Relaxed structures from a DFT study of NH2 adsorbed on Si-terminated tetragonal MoSi2(112) precovered with 9.7 N per nm²

They can include metastable forms and reference structures, such as a clean host or a free molecule. Learned potentials proposed many of the starting structures, and made any amorphous part.

A slab (H2Mo24N13Si60), relaxed in rev-vdW-DF2 with the first 48 atoms held:
99
Lattice="12.8556 0 0 -3.222 9.6417 0 0 0 25" pbc="T T F"
Si 3.178 3.18 6
Si 9.606 3.18 6
Si -0.039 6.394 6
Si 6.389 6.394 6
Si 3.172 9.608 6
Si 9.6 9.608 6
Si 5.609 2.397 6.673
Si 12.036 2.397 6.673
Si 2.392 5.611 6.673
Si 8.82 5.611 6.673
Si -0.825 8.825 6.673
Si 5.603 8.825 6.673
Mo 1.581 1.583 7.321
Mo 8.009 1.583 7.321
Mo 4.793 4.797 7.321
Mo 11.22 4.797 7.321
Mo 1.576 8.011 7.321
Mo 8.004 8.011 7.321
Si 3.982 0.769 7.968
Si 10.41 0.769 7.968
Si 0.765 3.983 7.968
Si 7.193 3.983 7.968
Si 3.977 7.197 7.968
Si 10.404 7.197 7.968
Si 3.196 3.199 8.641
Si 9.624 3.199 8.641
Si -0.02 6.413 8.641
Si 6.407 6.413 8.641
Si 3.191 9.627 8.641
Si 9.619 9.627 8.641
Mo 5.597 2.385 9.289
Mo 12.024 2.385 9.289
Mo 2.38 5.599 9.289
Mo 8.808 5.599 9.289
Mo -0.836 8.813 9.289
Mo 5.591 8.813 9.289
Si 1.57 1.571 9.937
Si 7.997 1.571 9.937
Si 4.781 4.785 9.937
Si 11.209 4.785 9.937
Si 1.564 7.999 9.937
Si 7.992 7.999 9.937
Si 4 0.787 10.609
Si 10.428 0.787 10.609
Si 0.784 4.001 10.609
Si 7.212 4.001 10.609
Si 3.995 7.215 10.609
Si 10.423 7.215 10.609
Mo 9.609 3.185 11.244
Mo -0.013 6.412 11.226
Mo 6.417 6.401 11.188
Mo 3.209 3.192 11.258
Mo 9.602 9.623 11.305
Mo 3.142 9.641 11.368
Si 11.985 2.436 11.941
Si 5.623 2.505 11.854
Si 8.826 5.613 11.912
Si -0.806 8.746 11.919
Si 5.623 8.77 11.933
Si 2.393 5.62 12.01
Si 1.534 1.609 12.457
Si 8.025 1.592 12.496
Si -1.562 4.899 12.489
Si 4.911 4.914 12.496
Si 8.058 8.033 12.565
Si 1.581 7.923 12.896
Mo 10.381 0.77 13.148
Mo 3.921 0.933 13.148
Mo 0.794 3.968 13.189
Mo 7.366 4.022 13.169
Mo 10.375 7.16 13.224
Mo 4.103 7.195 13.251
Si 6.355 0.382 13.924
Si 12.743 0.033 13.967
Si 9.342 2.821 14.035
Si 2.734 2.807 14.126
Si -0.626 8.941 14.375
N 8.744 5.85 14.523
N 0.67 7.766 14.498
N 5.382 1.617 14.616
Si -0.931 2.814 14.62
Si 5.753 8.821 14.583
Si 2.971 5.424 14.717
Si 0.128 6.148 14.714
Si 5.388 3.317 14.827
Si 7.05 5.894 14.845
N 5.929 7.123 14.786
N 4.023 8.878 14.777
N 11.849 1.138 14.875
N -2.247 8.725 14.853
N -1.511 6.179 14.962
N 3.777 3.871 15.08
N 10.409 3.563 15.185
N 1.353 5.125 15.197
N 6.656 4.298 15.313
Si 10.065 5.237 15.554
N 9.816 5.383 17.231
H 9.747 6.288 17.689
H 9.421 4.628 17.783

A slab (H2Mo24N13Si60), relaxed in rev-vdW-DF2 with the first 48 atoms held:
99
Lattice="12.8556 0 0 -3.222 9.6417 0 0 0 25" pbc="T T F"
Si 3.178 3.18 6
Si 9.606 3.18 6
Si -0.039 6.394 6
Si 6.389 6.394 6
Si 3.172 9.608 6
Si 9.6 9.608 6
Si 5.609 2.397 6.673
Si 12.036 2.397 6.673
Si 2.392 5.611 6.673
Si 8.82 5.611 6.673
Si -0.825 8.825 6.673
Si 5.603 8.825 6.673
Mo 1.581 1.583 7.321
Mo 8.009 1.583 7.321
Mo 4.793 4.797 7.321
Mo 11.22 4.797 7.321
Mo 1.576 8.011 7.321
Mo 8.004 8.011 7.321
Si 3.982 0.769 7.968
Si 10.41 0.769 7.968
Si 0.765 3.983 7.968
Si 7.193 3.983 7.968
Si 3.977 7.197 7.968
Si 10.404 7.197 7.968
Si 3.196 3.199 8.641
Si 9.624 3.199 8.641
Si -0.02 6.413 8.641
Si 6.407 6.413 8.641
Si 3.191 9.627 8.641
Si 9.619 9.627 8.641
Mo 5.597 2.385 9.289
Mo 12.024 2.385 9.289
Mo 2.38 5.599 9.289
Mo 8.808 5.599 9.289
Mo -0.836 8.813 9.289
Mo 5.591 8.813 9.289
Si 1.57 1.571 9.937
Si 7.997 1.571 9.937
Si 4.781 4.785 9.937
Si 11.209 4.785 9.937
Si 1.564 7.999 9.937
Si 7.992 7.999 9.937
Si 4 0.787 10.609
Si 10.428 0.787 10.609
Si 0.784 4.001 10.609
Si 7.212 4.001 10.609
Si 3.995 7.215 10.609
Si 10.423 7.215 10.609
Mo 3.211 3.201 11.228
Mo 9.618 3.169 11.244
Mo 6.394 6.384 11.227
Mo 3.172 9.605 11.224
Mo 9.614 9.63 11.284
Mo -0.02 6.487 11.361
Si 5.599 2.406 11.88
Si 12 2.396 11.934
Si 5.588 8.746 11.945
Si -0.829 8.879 11.894
Si 2.409 5.59 11.998
Si 8.8 5.609 11.966
Si 8.024 1.493 12.423
Si -1.579 4.881 12.52
Si 1.581 1.683 12.601
Si 4.819 4.895 12.55
Si 8.025 7.974 12.57
Si 1.672 8.141 12.71
Mo 10.395 0.703 13.114
Mo 7.327 3.935 13.101
Mo 0.677 4.016 13.118
Mo 3.988 0.887 13.19
Mo 10.413 7.269 13.246
Mo 3.991 7.256 13.272
Si 0.068 6.436 14.013
Si 9.395 9.478 13.963
N 7.578 2.085 14.207
Si 9.29 2.597 14.166
N 5.466 4.287 14.2
Si -0.798 9.022 14.337
Si 6.399 0.806 14.484
N 2.065 1.095 14.523
Si 2.685 5.344 14.641
Si 5.663 8.826 14.581
Si 4.484 2.929 14.684
Si 9.531 5.261 14.686
Si 6.437 5.698 14.652
N 3.933 8.964 14.743
N 11.843 1.139 14.76
Si -0.915 2.881 14.779
N 5.648 7.122 14.839
Si 1.691 2.764 14.97
N 1.011 5.41 14.979
N -0.902 7.464 14.988
N 10.32 3.655 15.129
N 7.897 5.025 15.102
N 5.037 1.43 15.254
N 3.113 3.709 15.39
N 0.338 2.899 16.27
H 0.44 3.821 16.715
H 0.2 2.162 16.973

A slab (Mo24N12Si60), relaxed in rev-vdW-DF2 with the first 48 atoms held:
96
Lattice="12.8556 0 0 -3.222 9.6417 0 0 0 25" pbc="T T F"
Si 3.178 3.18 6
Si 9.606 3.18 6
Si -0.039 6.394 6
Si 6.389 6.394 6
Si 3.172 9.608 6
Si 9.6 9.608 6
Si 5.609 2.397 6.673
Si 12.036 2.397 6.673
Si 2.392 5.611 6.673
Si 8.82 5.611 6.673
Si -0.825 8.825 6.673
Si 5.603 8.825 6.673
Mo 1.581 1.583 7.321
Mo 8.009 1.583 7.321
Mo 4.793 4.797 7.321
Mo 11.22 4.797 7.321
Mo 1.576 8.011 7.321
Mo 8.004 8.011 7.321
Si 3.982 0.769 7.968
Si 10.41 0.769 7.968
Si 0.765 3.983 7.968
Si 7.193 3.983 7.968
Si 3.977 7.197 7.968
Si 10.404 7.197 7.968
Si 3.196 3.199 8.641
Si 9.624 3.199 8.641
Si -0.02 6.413 8.641
Si 6.407 6.413 8.641
Si 3.191 9.627 8.641
Si 9.619 9.627 8.641
Mo 5.597 2.385 9.289
Mo 12.024 2.385 9.289
Mo 2.38 5.599 9.289
Mo 8.808 5.599 9.289
Mo -0.836 8.813 9.289
Mo 5.591 8.813 9.289
Si 1.57 1.571 9.937
Si 7.997 1.571 9.937
Si 4.781 4.785 9.937
Si 11.209 4.785 9.937
Si 1.564 7.999 9.937
Si 7.992 7.999 9.937
Si 4 0.787 10.609
Si 10.428 0.787 10.609
Si 0.784 4.001 10.609
Si 7.212 4.001 10.609
Si 3.995 7.215 10.609
Si 10.423 7.215 10.609
Mo 9.606 3.182 11.244
Mo -0.021 6.408 11.225
Mo 6.418 6.405 11.191
Mo 3.204 3.194 11.262
Mo 9.6 9.614 11.307
Mo 3.147 9.64 11.356
Si 11.971 2.435 11.949
Si 5.623 2.506 11.855
Si 8.816 5.611 11.89
Si -0.798 8.747 11.925
Si 5.618 8.765 11.935
Si 2.391 5.627 12.011
Si 1.531 1.606 12.456
Si 8.021 1.579 12.468
Si -1.573 4.888 12.476
Si 4.928 4.916 12.519
Si 8.064 8.026 12.572
Si 1.575 7.928 12.911
Mo 3.921 0.941 13.135
Mo 10.383 0.754 13.158
Mo 0.777 3.978 13.197
Mo 7.369 4.013 13.171
Mo 10.419 7.184 13.241
Mo 4.095 7.193 13.253
Si 6.336 0.37 13.918
Si 12.757 0.045 13.963
Si 9.28 2.729 14.086
Si 2.734 2.816 14.108
Si -0.57 8.961 14.412
N 0.667 7.728 14.495
N 5.384 1.609 14.62
Si -0.921 2.768 14.596
Si 5.746 8.805 14.585
Si 2.989 5.427 14.739
N 8.673 5.928 14.67
Si 0.135 6.113 14.751
N 5.887 7.107 14.796
N -2.214 8.724 14.802
N 4.019 8.882 14.773
N 11.852 1.106 14.913
Si 5.386 3.297 14.857
Si 6.97 5.85 14.867
Si 10.137 5.192 15.047
N 3.776 3.863 15.076
N 10.401 3.523 15.203
N 1.379 5.105 15.216
N -1.463 6.238 15.231
N 6.644 4.261 15.38
